Relaxed structures from a DFT study of an adatom of Pt on free-standing monolayer h-BN

They can include metastable forms and reference structures, such as a clean host or a free molecule. Learned potentials proposed many of the starting structures, and made any amorphous part.

A slab (B81N81Pt, charge +2), relaxed in r2SCAN+rVV10:
163
Lattice="22.4948 0 0 -11.2474 19.4811 0 0 0 16" pbc="T T F"
B 5.006 -0.001 6.896
B 7.503 -0.001 6.87
B 12.495 -0.001 6.873
B 14.993 -0.001 6.9
N 2.504 1.442 6.94
N 5.002 1.441 6.89
N 7.501 1.441 6.869
N 9.999 1.441 6.865
N 12.497 1.441 6.873
N 14.996 1.441 6.898
N 17.494 1.442 6.947
B 3.758 2.166 6.905
B 6.254 2.162 6.876
B 8.749 2.163 6.866
B 11.249 2.163 6.868
B 13.745 2.162 6.883
B 16.24 2.166 6.913
N -1.248 3.606 6.937
N 1.254 3.609 6.921
N 3.752 3.606 6.892
N 6.251 3.605 6.873
N 8.75 3.605 6.867
N 11.248 3.605 6.869
N 13.747 3.606 6.881
N 16.246 3.606 6.902
N 18.744 3.609 6.929
B -2.502 4.332 6.921
B 0.006 4.332 6.917
B 2.505 4.33 6.898
B 5.002 4.329 6.878
B 7.502 4.328 6.868
B 9.999 4.325 6.868
B 12.496 4.328 6.874
B 14.996 4.329 6.887
B 17.493 4.33 6.907
N -2.499 5.77 6.9
N 0.002 5.77 6.896
N 2.502 5.771 6.885
N 5.001 5.77 6.874
N 7.5 5.77 6.87
N 9.999 5.769 6.871
N 12.498 5.77 6.875
N 14.997 5.77 6.883
N 17.496 5.771 6.894
B -3.749 6.494 6.892
B -1.248 6.491 6.893
B 1.252 6.494 6.886
B 3.754 6.493 6.876
B 6.251 6.49 6.871
B 8.748 6.491 6.872
B 11.25 6.491 6.874
B 13.747 6.49 6.879
B 16.244 6.493 6.885
N -3.748 7.934 6.884
N -1.248 7.934 6.883
N 1.251 7.934 6.878
N 3.751 7.934 6.873
N 6.25 7.934 6.873
N 8.749 7.933 6.876
N 11.249 7.933 6.879
N 13.748 7.934 6.881
N 16.247 7.934 6.882
B -4.998 8.655 6.881
B -2.5 8.657 6.881
B 0.003 8.657 6.878
B 2.501 8.655 6.874
B 4.999 8.656 6.874
B 7.501 8.655 6.877
B 9.999 8.652 6.882
B 12.497 8.655 6.883
B 14.999 8.656 6.882
N -4.997 10.099 6.88
N -2.498 10.098 6.877
N 0.001 10.098 6.875
N 2.501 10.099 6.874
N 5 10.098 6.876
N 7.499 10.097 6.885
N 9.999 10.097 6.892
N 12.499 10.097 6.891
N 14.998 10.098 6.885
B -6.248 10.82 6.883
B -3.747 10.821 6.878
B -1.248 10.818 6.874
B 1.25 10.821 6.873
B 3.752 10.82 6.876
B 6.249 10.816 6.884
B 8.748 10.817 6.896
B 11.251 10.817 6.899
B 13.749 10.816 6.892
N -6.247 12.263 6.886
N -3.748 12.263 6.877
N -1.248 12.263 6.873
N 1.251 12.263 6.873
N 3.75 12.263 6.879
N 6.249 12.261 6.894
N 8.749 12.26 6.913
N 11.249 12.26 6.917
N 13.749 12.261 6.903
B -7.495 12.982 6.898
B -4.997 12.982 6.881
B -2.499 12.985 6.873
B 0.003 12.985 6.871
B 2.501 12.983 6.876
B 4.998 12.982 6.89
B 7.499 12.979 6.913
B 9.999 12.975 6.929
B 12.499 12.978 6.92
N -7.497 14.427 6.905
N -4.998 14.428 6.882
N -2.498 14.428 6.871
N 0.002 14.428 6.87
N 2.501 14.428 6.877
N 5 14.427 6.898
N 7.498 14.423 6.935
N 12.501 14.423 6.941
B -8.744 15.142 6.929
B -6.247 15.149 6.893
B -1.248 15.148 6.869
B 3.75 15.149 6.888
B 6.248 15.143 6.923
B -3.746 15.15 6.875
B 1.249 15.15 6.872
N -8.746 16.592 6.942
N -6.247 16.593 6.895
N -3.747 16.592 6.873
N -1.248 16.592 6.867
N 1.251 16.592 6.873
N 3.75 16.593 6.893
N 6.249 16.592 6.939
B -7.49 17.315 6.918
B -4.995 17.313 6.882
B -2.499 17.315 6.868
B 0.002 17.315 6.868
B 2.498 17.313 6.882
B 4.993 17.315 6.917
N -7.492 18.757 6.921
N -4.995 18.757 6.88
N -2.497 18.757 6.866
N 0.001 18.757 6.867
N 2.499 18.757 6.883
N 4.995 18.757 6.924
B -1.248 19.478 6.865
B 2.515 0 6.954
B 17.483 0 6.958
N 0.006 1.45 7.003
N 19.992 1.45 7.006
B -1.248 2.172 6.983
B 1.261 2.173 6.954
B 18.738 2.173 6.96
N 9.999 14.424 6.962
B 8.744 15.135 6.97
B 11.254 15.135 6.973
N 8.743 16.583 7.013
N 11.255 16.583 7.016
B -9.987 17.309 6.989
B 7.491 17.309 6.987
N -9.986 18.756 7.004
N 7.489 18.756 7.006
B 0.04 0.02 7.074
B 19.958 0.02 7.076
B 9.999 17.269 7.085
N 9.999 18.758 7.126
Pt 10.004 18.736 9.135

A slab (B81N81Pt, charge +2), relaxed in r2SCAN+rVV10:
163
Lattice="22.4948 0 0 -11.2474 19.4811 0 0 0 16" pbc="T T F"
B 9.994 0.008 6.85
N 9.995 1.45 6.849
N 6.246 3.615 6.85
N 4.996 5.779 6.846
B 3.746 6.5 6.848
N 3.746 7.944 6.849
N 1.246 16.602 6.848
B -0.003 17.323 6.849
N -0.003 18.767 6.847
B 5.003 0.011 6.903
B 7.499 0.007 6.867
B 12.494 0.008 6.852
B 14.99 0.007 6.873
B 17.485 0.011 6.911
N -0.003 1.451 6.933
N 2.499 1.454 6.912
N 4.998 1.451 6.879
N 7.496 1.45 6.856
N 12.494 1.45 6.857
N 14.992 1.451 6.877
N 17.491 1.452 6.903
N 19.989 1.454 6.928
B -1.257 2.177 6.918
B 1.251 2.177 6.907
B 3.751 2.175 6.883
B 6.247 2.174 6.86
B 8.747 2.173 6.851
B 11.244 2.17 6.856
B 13.741 2.173 6.871
B 16.241 2.175 6.891
B 18.738 2.175 6.91
N -1.253 3.615 6.896
N 1.247 3.615 6.88
N 3.747 3.616 6.862
N 8.745 3.615 6.852
N 11.244 3.614 6.866
N 13.743 3.615 6.882
N 16.242 3.615 6.895
N 18.741 3.616 6.902
B -2.503 4.339 6.897
B -0.003 4.336 6.882
B 2.497 4.339 6.864
B 4.999 4.338 6.85
B 7.496 4.335 6.851
B 9.993 4.337 6.864
B 12.495 4.337 6.881
B 14.992 4.335 6.895
B 17.49 4.338 6.901
N -2.503 5.779 6.894
N -0.003 5.779 6.872
N 2.497 5.779 6.853
N 7.496 5.779 6.856
N 9.995 5.779 6.877
N 12.494 5.778 6.899
N 14.993 5.779 6.91
N 17.492 5.78 6.908
B -3.753 6.5 6.904
B -1.255 6.502 6.882
B 1.248 6.502 6.86
B 6.245 6.501 6.852
B 8.746 6.5 6.873
B 11.244 6.497 6.898
B 13.742 6.5 6.915
B 16.244 6.501 6.917
N -3.752 7.944 6.91
N -1.253 7.944 6.882
N 1.247 7.944 6.858
N 6.245 7.943 6.86
N 8.745 7.942 6.889
N 11.244 7.942 6.921
N 13.744 7.942 6.936
N 16.243 7.943 6.931
B -5.003 8.665 6.926
B -2.501 8.666 6.897
B -0.003 8.664 6.868
B 2.495 8.666 6.852
B 4.997 8.665 6.856
B 7.495 8.661 6.881
B 9.993 8.662 6.917
B 12.496 8.661 6.942
B 14.994 8.661 6.943
N -5.002 10.108 6.934
N -2.503 10.108 6.899
N -0.003 10.108 6.867
N 2.497 10.108 6.853
N 4.996 10.108 6.863
N 7.494 10.106 6.898
N 9.994 10.105 6.942
B -3.752 10.828 6.917
B -1.254 10.83 6.881
B 1.248 10.831 6.857
B 3.746 10.828 6.857
B 6.244 10.828 6.884
B 8.744 10.824 6.931
N -3.753 12.273 6.916
N -1.253 12.273 6.877
N 1.247 12.273 6.855
N 3.747 12.273 6.861
N 6.246 12.272 6.895
B -5.001 12.994 6.936
B -2.501 12.995 6.892
B -0.003 12.993 6.862
B 2.494 12.995 6.855
B 4.995 12.994 6.878
B 7.493 12.988 6.931
N -5.001 14.438 6.931
N -2.502 14.437 6.885
N -0.003 14.437 6.857
N 2.496 14.438 6.854
N 4.995 14.438 6.883
N 7.495 14.437 6.946
B -3.75 15.158 6.902
B -1.253 15.16 6.865
B 1.247 15.16 6.851
B 3.743 15.158 6.866
B 6.239 15.16 6.914
N -6.247 16.602 6.946
N -3.75 16.602 6.891
N -1.252 16.602 6.858
N 3.744 16.602 6.868
N 6.241 16.602 6.92
B -4.997 17.326 6.909
B -2.499 17.325 6.867
B 2.493 17.325 6.855
B 4.99 17.326 6.891
N -7.498 18.768 6.947
N -5 18.767 6.892
N -2.502 18.767 6.859
N 2.495 18.767 6.857
N 4.993 18.767 6.89
N 7.492 18.768 6.947
B -0.003 0.017 6.985
B 2.506 0.018 6.955
B 19.982 0.018 6.96
N 12.494 10.105 6.967
N 14.994 10.106 6.961
B -6.25 10.827 6.952
B 11.244 10.82 6.97
B 13.745 10.823 6.975
N -6.252 12.272 6.959
N 8.743 12.268 6.955
N 11.244 12.269 7.004
N 13.746 12.268 6.996
B -7.499 12.988 6.981
B 9.989 12.98 6.999
B 12.499 12.98 7.019
N -7.501 14.437 6.987
N 9.988 14.428 7.038
B -8.742 15.154 7.025
B -6.245 15.16 6.954
B 8.736 15.154 7
N -8.741 16.602 7.029
N 8.735 16.602 7.013
B -7.487 17.326 6.973
B 7.481 17.326 6.959
N -9.996 18.776 7.009
N 9.99 18.776 7.008
N 12.5 14.428 7.054
B 11.243 15.115 7.115
N 11.244 16.604 7.145
B -9.962 17.347 7.091
B 9.955 17.347 7.084
Pt 11.245 16.574 9.154

A slab (B81N81Pt, charge +2, net moment 2 μB), relaxed in r2SCAN+rVV10:
163
Lattice="22.4948 0 0 -11.2474 19.4811 0 0 0 16" pbc="T T F"
B 7.499 0.006 6.844
B 9.997 0.004 6.823
B 12.493 0.004 6.826
N 7.497 1.447 6.837
N 9.996 1.447 6.821
N 12.494 1.447 6.825
N 14.993 1.447 6.847
B 6.25 2.17 6.847
B 8.746 2.169 6.825
B 11.245 2.17 6.821
B 13.744 2.169 6.833
N 6.247 3.612 6.834
N 8.746 3.612 6.821
N 11.245 3.611 6.821
N 13.744 3.612 6.832
N 16.243 3.612 6.849
B 4.998 4.334 6.838
B 7.497 4.335 6.824
B 9.997 4.332 6.821
B 12.493 4.332 6.827
B 14.993 4.335 6.839
N -2.502 5.776 6.848
N -0.002 5.775 6.846
N 2.497 5.776 6.837
N 4.997 5.776 6.827
N 7.496 5.776 6.823
N 9.995 5.775 6.826
N 12.495 5.775 6.832
N 14.994 5.776 6.839
N 17.493 5.776 6.845
B -3.752 6.499 6.843
B -1.252 6.497 6.841
B 1.247 6.497 6.835
B 3.747 6.499 6.828
B 6.248 6.497 6.824
B 8.745 6.496 6.827
B 11.245 6.497 6.834
B 13.745 6.496 6.839
B 16.242 6.497 6.842
N -3.752 7.94 6.838
N -1.252 7.94 6.83
N 1.247 7.94 6.824
N 3.747 7.94 6.822
N 6.246 7.94 6.827
N 8.745 7.939 6.838
N 11.245 7.939 6.848
N 13.745 7.939 6.849
N 16.244 7.94 6.845
B -5 8.661 6.842
B -2.503 8.661 6.832
B -0.002 8.663 6.824
B 2.498 8.661 6.821
B 4.995 8.661 6.826
B 7.496 8.661 6.839
N -5.001 10.105 6.847
N -2.502 10.105 6.83
N -0.002 10.105 6.82
N 2.497 10.105 6.82
N 4.996 10.105 6.833
B -3.751 10.827 6.839
B -1.251 10.826 6.824
B 1.246 10.826 6.819
B 3.747 10.827 6.828
N -3.752 12.27 6.843
N -1.252 12.269 6.824
N 1.248 12.269 6.82
N 3.747 12.27 6.835
B -2.502 12.991 6.833
B -0.002 12.992 6.821
B 2.498 12.991 6.828
N -2.501 14.434 6.834
N -0.002 14.434 6.821
N 2.497 14.434 6.832
B -3.749 15.157 6.85
B -1.251 15.155 6.826
B 1.246 15.155 6.825
B 3.745 15.157 6.849
N -1.252 16.599 6.825
N 1.247 16.599 6.826
B -2.5 17.321 6.834
B -0.002 17.322 6.823
B 2.495 17.321 6.837
N -2.5 18.764 6.832
N -0.002 18.763 6.822
N 2.496 18.764 6.837
B 5.003 0.008 6.891
B 14.991 0.006 6.851
B 17.486 0.008 6.898
N -0.002 1.447 6.938
N 4.999 1.448 6.873
N 17.491 1.448 6.883
N 2.5 1.45 6.917
N 19.99 1.451 6.922
B -1.256 2.173 6.913
B 1.251 2.173 6.91
B 3.751 2.174 6.881
B 16.24 2.17 6.858
B 18.739 2.174 6.89
N -1.253 3.611 6.88
N 1.248 3.611 6.876
N 3.748 3.613 6.857
N 18.742 3.613 6.869
B -2.504 4.334 6.865
B -0.002 4.335 6.867
B 2.5 4.334 6.856
B 17.492 4.334 6.853
B 9.996 8.658 6.853
B 12.494 8.658 6.859
B 14.995 8.661 6.853
N 7.496 10.104 6.855
N 9.995 10.102 6.878
N 12.495 10.102 6.882
N 14.995 10.103 6.867
B -6.251 10.824 6.863
B 6.246 10.824 6.851
B 8.743 10.82 6.88
B 11.245 10.819 6.898
B 13.747 10.82 6.887
N -6.251 12.269 6.875
N 6.246 12.269 6.868
N 8.744 12.266 6.912
N 11.245 12.266 6.94
N 13.746 12.266 6.915
B -7.499 12.986 6.905
B -4.999 12.99 6.862
B 4.994 12.99 6.856
B 7.494 12.986 6.902
N -7.501 14.434 6.926
N -5.001 14.434 6.868
N 4.996 14.434 6.867
N 7.496 14.434 6.928
B -6.246 15.156 6.898
B 6.241 15.156 6.9
N -6.246 16.599 6.903
N -3.75 16.599 6.85
N 3.745 16.599 6.853
N 6.241 16.599 6.908
B -7.486 17.324 6.944
B -4.994 17.321 6.873
B 4.989 17.322 6.877
B 7.481 17.324 6.95
N -7.497 18.765 6.936
N -4.999 18.764 6.868
N 4.994 18.765 6.875
N 7.492 18.765 6.941
B -0.003 0.016 6.994
B 2.509 0.014 6.957
B 19.981 0.015 6.959
B 9.992 12.976 6.952
B 12.498 12.976 6.951
N 9.992 14.427 7.008
N 12.498 14.427 7.004
B -8.74 15.151 6.977
B 8.735 15.151 6.983
N -8.74 16.598 6.997
N 8.734 16.598 7.003
N -9.995 18.771 7.018
N 9.99 18.772 7.017
B 11.246 15.107 7.071
B -9.957 17.341 7.085
B 9.953 17.342 7.09
N 11.245 16.597 7.17
Pt 11.23 16.742 9.181

A slab (B81N81Pt), relaxed in r2SCAN+rVV10:
163
Lattice="22.4948 0 0 -11.2474 19.4811 0 0 0 16" pbc="T T F"
B 9.998 4.329 6.848
N 7.499 5.772 6.85
N 9.998 5.772 6.845
B 8.749 6.494 6.848
N -2.499 10.101 6.838
N 0 10.101 6.836
N 2.5 10.101 6.847
B -3.749 10.823 6.843
B -1.249 10.823 6.834
B 1.25 10.823 6.841
N -3.749 12.266 6.846
N -1.249 12.266 6.833
N 1.25 12.266 6.845
B -2.499 12.987 6.842
B 0 12.987 6.842
N -2.499 14.43 6.849
B 5.003 0 6.942
B 7.5 0 6.885
B 9.998 0 6.866
B 12.496 0 6.889
B 14.994 0 6.943
N 5.001 1.444 6.935
N 7.499 1.443 6.878
N 9.998 1.443 6.86
N 12.497 1.443 6.884
N 14.995 1.444 6.939
B 6.25 2.165 6.896
B 8.749 2.165 6.861
B 11.248 2.165 6.865
B 13.746 2.165 6.903
N 3.751 3.609 6.929
N 6.25 3.608 6.88
N 8.749 3.608 6.851
N 11.248 3.608 6.856
N 13.747 3.608 6.889
N 16.245 3.609 6.935
B 2.502 4.332 6.931
B 5 4.33 6.892
B 7.499 4.329 6.858
B 12.497 4.329 6.866
B 14.996 4.33 6.901
B 17.494 4.332 6.937
N -2.499 5.774 6.916
N 0.001 5.774 6.913
N 2.501 5.774 6.895
N 5 5.773 6.87
N 12.497 5.772 6.858
N 14.996 5.773 6.88
N 17.495 5.774 6.903
B -3.749 6.495 6.894
B -1.249 6.495 6.897
B 1.251 6.495 6.888
B 3.75 6.494 6.872
B 6.249 6.494 6.856
B 11.248 6.494 6.852
B 13.747 6.494 6.866
B 16.246 6.495 6.882
N -3.749 7.937 6.865
N -1.249 7.937 6.863
N 1.25 7.937 6.859
N 3.75 7.937 6.856
N 6.249 7.937 6.856
N 8.748 7.936 6.859
N 11.248 7.936 6.862
N 13.747 7.937 6.864
N 16.246 7.937 6.865
B -4.999 8.659 6.859
B -2.499 8.659 6.854
B 0 8.659 6.851
B 2.5 8.658 6.852
B 4.999 8.658 6.857
B 7.499 8.658 6.866
B 9.998 8.658 6.872
B 12.497 8.658 6.871
B 14.997 8.658 6.865
N -4.998 10.101 6.851
N 4.999 10.101 6.866
N 7.499 10.1 6.888
N 9.998 10.1 6.9
N 12.498 10.1 6.892
N 14.997 10.101 6.872
B -6.248 10.822 6.866
B 3.749 10.822 6.862
B 6.249 10.822 6.889
B 8.748 10.821 6.912
B 11.248 10.821 6.914
B 13.748 10.822 6.893
N -6.248 12.265 6.878
N 3.749 12.265 6.877
N 6.248 12.264 6.916
N 8.748 12.264 6.95
N 13.748 12.264 6.918
B -7.497 12.986 6.91
B -4.998 12.987 6.867
B 2.499 12.987 6.867
B 4.998 12.986 6.908
N -7.496 14.429 6.933
N -4.998 14.43 6.881
N 0 14.43 6.851
N 2.499 14.43 6.882
N 4.998 14.429 6.932
B -6.247 15.151 6.915
B -3.748 15.152 6.869
B -1.249 15.152 6.852
B 1.25 15.152 6.871
B 3.748 15.151 6.915
N -6.246 16.594 6.931
N -3.748 16.595 6.878
N -1.249 16.595 6.859
N 1.249 16.595 6.881
N 3.748 16.594 6.931
B -4.997 17.316 6.906
B -2.499 17.316 6.868
B 0 17.316 6.87
B 2.499 17.316 6.908
N -4.996 18.759 6.91
N -2.498 18.759 6.869
N 0 18.759 6.872
N 2.498 18.759 6.913
B 2.508 0.001 7.027
B 17.488 0.001 7.023
N 2.503 1.445 7.015
N 17.493 1.445 7.012
B 1.255 2.171 7.022
B 3.752 2.166 6.96
B 16.245 2.166 6.962
B 18.742 2.171 7.021
N -1.249 3.611 6.989
N 1.253 3.612 6.971
N 18.744 3.612 6.972
B -2.5 4.332 6.96
B 0.001 4.332 6.959
N 11.248 12.264 6.951
B 7.497 12.984 6.95
B 9.998 12.985 6.976
B 12.499 12.984 6.953
N 7.496 14.426 6.984
N 9.998 14.426 7.024
N 12.501 14.426 6.988
B -8.746 15.15 6.976
B 6.247 15.15 6.972
B 8.745 15.144 7.03
B 11.251 15.144 7.033
N -8.744 16.593 7.002
N 6.246 16.593 6.996
B -7.495 17.316 6.973
B 4.996 17.316 6.969
N -7.492 18.759 6.981
N 4.994 18.759 6.978
N 0.006 1.456 7.077
N 19.991 1.455 7.075
B -1.249 2.171 7.052
N 8.74 16.584 7.079
N 11.256 16.584 7.083
B -9.992 17.314 7.061
B 7.493 17.313 7.055
N -9.984 18.758 7.082
N 7.485 18.758 7.076
B 0.033 0.019 7.194
B 19.963 0.019 7.191
B 9.998 17.279 7.195
N 9.998 18.76 7.167
Pt 9.994 18.763 9.167

A slab (B81N81Pt, net moment 2 μB), relaxed in r2SCAN+rVV10:
163
Lattice="22.4948 0 0 -11.2474 19.4811 0 0 0 16" pbc="T T F"
B 2.507 0.004 6.866
B 5.003 0.002 6.873
B 7.501 0.001 6.885
B 9.999 0 6.901
B 12.497 0 6.919
B 14.996 0 6.94
N 2.503 1.446 6.875
N 5.002 1.444 6.866
N 7.5 1.444 6.882
N 9.999 1.443 6.905
N 12.498 1.443 6.932
B 1.255 2.168 6.915
B 3.753 2.167 6.874
B 6.251 2.166 6.876
B 8.75 2.165 6.896
B 11.248 2.165 6.924
N 1.252 3.609 6.923
N 3.751 3.609 6.884
N 6.251 3.609 6.881
N 8.75 3.608 6.903
N 11.248 3.608 6.935
B 2.502 4.331 6.904
B 5.001 4.33 6.885
B 7.5 4.33 6.895
B 9.999 4.33 6.924
N 2.5 5.773 6.909
N 5 5.773 6.893
N 7.5 5.773 6.904
N 9.999 5.772 6.934
B 1.251 6.494 6.929
B 3.75 6.494 6.901
B 6.25 6.494 6.899
B 8.749 6.494 6.922
N 1.25 7.936 6.925
N 3.749 7.937 6.902
N 6.249 7.937 6.903
N 8.749 7.937 6.929
B 0 8.658 6.939
B 2.5 8.658 6.91
B 4.999 8.658 6.9
B 7.499 8.658 6.916
N 0 10.101 6.93
N 2.499 10.101 6.904
N 4.998 10.1 6.896
N 7.498 10.101 6.915
B -1.25 10.822 6.941
B 1.249 10.822 6.912
B 3.749 10.822 6.895
B 6.248 10.821 6.901
B 8.748 10.822 6.934
N -1.25 12.265 6.93
N 1.249 12.265 6.903
N 3.748 12.265 6.887
N 6.247 12.264 6.892
N 8.748 12.265 6.931
B -2.499 12.987 6.938
B 0 12.987 6.912
B 2.498 12.986 6.891
B 4.997 12.986 6.883
B 7.496 12.984 6.902
N -4.998 14.431 6.948
N -2.499 14.43 6.924
N -0.001 14.43 6.904
N 2.498 14.43 6.888
N 4.996 14.429 6.876
N 7.494 14.426 6.885
B 6.245 15.15 6.879
B 8.741 15.148 6.907
B -3.748 15.152 6.927
B -1.25 15.152 6.91
B 1.249 15.151 6.896
B 3.747 15.151 6.885
N -8.743 16.596 6.949
N -6.246 16.595 6.92
N -3.748 16.595 6.908
N -1.249 16.595 6.902
N 1.249 16.595 6.898
N 3.747 16.594 6.895
N 6.243 16.593 6.887
N 8.731 16.585 6.876
B -7.492 17.319 6.913
B -4.996 17.317 6.903
B -2.498 17.317 6.901
B 0 17.317 6.902
B 2.498 17.316 6.904
B 4.995 17.316 6.906
B 7.491 17.312 6.91
N -9.988 18.765 6.866
N -7.493 18.761 6.874
N -4.996 18.76 6.883
N -2.498 18.76 6.893
N 0.001 18.76 6.905
N 2.499 18.759 6.919
N 4.998 18.759 6.936
B 0.016 0.009 6.961
B 17.494 -0.001 6.969
B 19.983 0.008 7.015
N 0.004 1.446 6.953
N 14.997 1.443 6.962
N 17.496 1.443 6.994
N 19.995 1.445 7.013
B -1.248 2.166 6.99
B 13.747 2.165 6.955
B 16.246 2.165 6.986
B 18.743 2.167 7.007
N -1.248 3.607 6.984
N 13.747 3.608 6.968
N 16.247 3.607 6.996
N 18.746 3.608 7.007
B -2.499 4.329 6.997
B 0.002 4.33 6.954
B 12.498 4.329 6.957
B 14.997 4.329 6.987
B 17.496 4.33 7.004
N -2.499 5.772 6.99
N 0.001 5.772 6.951
N 12.498 5.772 6.968
N 14.997 5.772 6.994
N 17.496 5.772 7.004
B -3.749 6.494 6.996
B -1.249 6.494 6.969
B 11.248 6.494 6.956
B 13.747 6.494 6.985
B 16.246 6.494 7.001
N -3.749 7.936 6.99
N -1.249 7.936 6.961
N 11.248 7.937 6.965
N 13.747 7.937 6.992
N 16.247 7.937 7.001
B -4.999 8.658 6.994
B -2.499 8.658 6.972
B 9.998 8.658 6.95
B 12.497 8.658 6.983
B 14.997 8.658 6.999
N -4.999 10.101 6.988
N -2.499 10.101 6.962
N 9.998 10.101 6.956
N 12.497 10.101 6.991
N 14.997 10.101 7
B -6.248 10.823 6.993
B -3.749 10.823 6.971
B 11.247 10.822 6.979
B 13.747 10.822 6.999
N -6.248 12.266 6.986
N -3.749 12.266 6.959
N 11.247 12.266 6.987
N 13.748 12.265 7.001
B -7.498 12.987 6.992
B -4.998 12.987 6.966
B 9.996 12.985 6.963
B 12.498 12.984 7.001
N -7.498 14.431 6.979
N 9.997 14.43 6.964
N 12.499 14.429 7.007
B 11.248 15.137 7.009
B -8.745 15.153 6.985
B -6.247 15.153 6.951
N 11.256 16.594 7.018
B -9.981 17.326 6.958
B 9.971 17.3 7.046
N 7.498 18.758 6.97
N 10.001 18.766 7.023
Pt 10.626 17.669 9.134

A slab (B81N81Pt, charge +1, net moment 1 μB), relaxed in r2SCAN+rVV10:
163
Lattice="22.4948 0 0 -11.2474 19.4811 0 0 0 16" pbc="T T F"
B 10.001 4.329 6.849
N 7.502 5.772 6.849
N 10.001 5.771 6.847
B 8.751 6.493 6.847
B 11.251 6.493 6.848
N 6.252 7.936 6.848
N 8.751 7.935 6.848
B 5.003 8.657 6.848
B 7.502 8.656 6.85
N 0.003 10.1 6.847
N 2.503 10.1 6.847
N 5.002 10.1 6.85
B -1.246 10.822 6.848
B 1.253 10.822 6.846
B 3.753 10.821 6.849
N -1.246 12.265 6.847
N 1.253 12.265 6.847
B 0.004 12.987 6.847
N 0.003 14.43 6.85
B 5.009 0.002 6.899
B 7.505 0.001 6.868
B 10.001 0 6.856
B 12.497 0.001 6.863
B 14.993 0.002 6.89
B 17.484 0.003 6.945
N 2.506 1.444 6.94
N 5.004 1.443 6.893
N 7.503 1.443 6.865
N 10.001 1.443 6.854
N 12.499 1.443 6.861
N 14.997 1.443 6.887
N 17.496 1.444 6.935
B 1.264 2.175 6.948
B 3.76 2.169 6.906
B 6.256 2.165 6.873
B 8.752 2.165 6.856
B 11.25 2.165 6.855
B 13.746 2.166 6.87
B 16.241 2.169 6.902
B 18.738 2.175 6.946
N -1.246 3.607 6.927
N 1.256 3.61 6.914
N 3.754 3.608 6.889
N 6.253 3.608 6.865
N 8.752 3.607 6.852
N 11.25 3.607 6.851
N 13.749 3.608 6.864
N 16.247 3.608 6.887
N 18.746 3.61 6.914
B -2.5 4.334 6.907
B 0.007 4.334 6.907
B 2.508 4.333 6.891
B 5.006 4.331 6.87
B 7.504 4.33 6.854
B 12.498 4.33 6.854
B 14.996 4.331 6.87
B 17.494 4.333 6.891
N -2.497 5.771 6.883
N 0.004 5.771 6.882
N 2.504 5.773 6.872
N 5.003 5.772 6.859
N 12.5 5.772 6.851
N 14.999 5.772 6.861
N 17.498 5.773 6.874
B -3.748 6.496 6.872
B -1.246 6.495 6.874
B 1.255 6.496 6.869
B 3.755 6.495 6.859
B 6.253 6.493 6.851
B 13.748 6.493 6.854
B 16.247 6.495 6.863
N -3.746 7.936 6.86
N -1.246 7.935 6.86
N 1.253 7.936 6.856
N 3.753 7.936 6.851
N 11.251 7.935 6.851
N 13.75 7.936 6.853
N 16.249 7.936 6.857
B -4.996 8.658 6.856
B -2.497 8.658 6.856
B 0.004 8.658 6.854
B 2.504 8.658 6.85
B 10.001 8.655 6.853
B 12.5 8.656 6.855
B 14.999 8.657 6.856
N -4.996 10.1 6.855
N -2.496 10.1 6.85
N 7.502 10.099 6.857
N 10.001 10.099 6.863
N 12.5 10.099 6.863
N 15 10.1 6.859
B -6.246 10.821 6.859
B -3.746 10.822 6.852
B 6.251 10.818 6.857
B 8.751 10.818 6.867
B 11.251 10.818 6.871
B 13.75 10.818 6.866
N -6.246 12.265 6.866
N -3.746 12.265 6.854
N 3.753 12.265 6.854
N 6.251 12.263 6.869
N 8.751 12.263 6.886
N 11.251 12.263 6.891
N 13.751 12.263 6.88
B -7.494 12.984 6.879
B -4.995 12.985 6.863
B -2.497 12.987 6.851
B 2.502 12.985 6.852
B 5.001 12.984 6.867
B 7.5 12.98 6.888
B 10.001 12.977 6.903
B 12.502 12.98 6.897
N -7.495 14.429 6.893
N -4.996 14.43 6.869
N -2.496 14.43 6.854
N 2.503 14.43 6.858
N 5.003 14.429 6.88
N 7.5 14.425 6.912
N 10.001 14.426 6.938
N 12.502 14.425 6.922
B -8.742 15.145 6.918
B 6.249 15.145 6.905
B 8.747 15.136 6.946
B -6.244 15.15 6.885
B -3.745 15.152 6.863
B -1.246 15.151 6.852
B 1.252 15.152 6.855
B 3.751 15.15 6.873
N -8.745 16.594 6.938
N -6.245 16.595 6.894
N -3.746 16.595 6.867
N -1.246 16.594 6.855
N 1.253 16.595 6.859
N 3.752 16.595 6.881
N 6.252 16.594 6.925
B -7.488 17.316 6.918
B -4.992 17.316 6.88
B -2.496 17.316 6.86
B 0.003 17.317 6.856
B 2.5 17.316 6.87
B 4.996 17.317 6.906
N -7.491 18.76 6.923
N -4.994 18.759 6.882
N -2.496 18.759 6.86
N 0.003 18.759 6.857
N 2.501 18.759 6.873
N 4.998 18.76 6.913
B 2.518 0.003 6.953
N 0.008 1.451 6.993
N 19.994 1.451 6.992
B -1.246 2.175 6.973
B 11.255 15.136 6.952
N 8.746 16.586 6.992
N 11.255 16.586 6.998
B -9.985 17.31 6.981
B 7.492 17.31 6.972
N -9.985 18.759 6.999
N 7.492 18.759 6.991
B 0.044 0.023 7.069
B 19.958 0.023 7.065
B 10.001 17.269 7.068
N 10.001 18.759 7.143
Pt 9.999 18.761 9.154
